Cr3Ga2 (P4/mbm)

Cr3Ga2 was modelled from Cr3B2 (P4/mbm; itself a constructed crystal) by replacing B by Ga.

PBEsol: plane-wave DFT (VASP), gave the structure
MACE-MPA-0: machine-learned potential, relaxed for itself
TM: meta-GGA DFT (VASP), at the PBEsol geometry

Computing times, on virtual CPUs of a shared Intel Xeon server
Method | k-points | One run
PBEsol (VASP) | 6×6×11 | 4 min on 8 CPUs
TM (VASP) | 6×6×11 | 12 min on 6 CPUs
MACE-MPA-0 | n/a | under 1 s on 1 CPU
One run is the wall time to compute the 10-atom cell from scratch, at fixed geometry with those k-points, plus any analysis of its bands, orbitals and charges, which differs between methods.

A machine-learned potential finds that this structure, once disturbed, distorts and gains at least 59 meV per atom. TM is Tao and Mo's meta-GGA, which comes from an expansion of the density matrix. The density of states is a broadened average over interpolated bands, and can be 20% or more from the value at the Fermi level itself. Bulk Cr3Ga2 was computed with parallel spins. At its relaxed geometry under PBEsol, one antiparallel start ends about 60 meV per magnetic atom lower, so the moment, gap and stability given are not the ground state's.

Property | PBEsol | MACE-MPA-0 | TM
Formation energy (eV/atom) | 0.294 | 0.229 | n/a
Spin moment per atom (μB) | 0.40 | n/a | 0.49
Volume per atom (Å³) | 12.79 | 14.01 | n/a
Bulk modulus (GPa) | n/a | 112 | n/a
Density of states at E_F (states/eV per atom) | 1.13 | n/a | 0.85

It has no band gap in PBEsol, and the states at the Fermi level are mainly Cr d.

At 0 K, MACE-MPA-0 finds it unstable, with imaginary vibration at the zone centre (down to 83i cm⁻¹). In PBEsol it is unstable against its elements.

The crystal is tetragonal (P4/mbm). Its primitive cell in fractional coordinates:
a, b, c = 6.422, 6.422, 3.102 Å; α, β, γ = 90°, 90°, 90°
Ga 0.3659 0.8659 0
Ga 0.6341 0.1341 0
Ga 0.1341 0.3659 0
Ga 0.8659 0.6341 0
Cr 0 0 0
Cr 0.5 0.5 0
Cr 0.1682 0.6682 0.5
Cr 0.8318 0.3318 0.5
Cr 0.3318 0.1682 0.5
Cr 0.6682 0.8318 0.5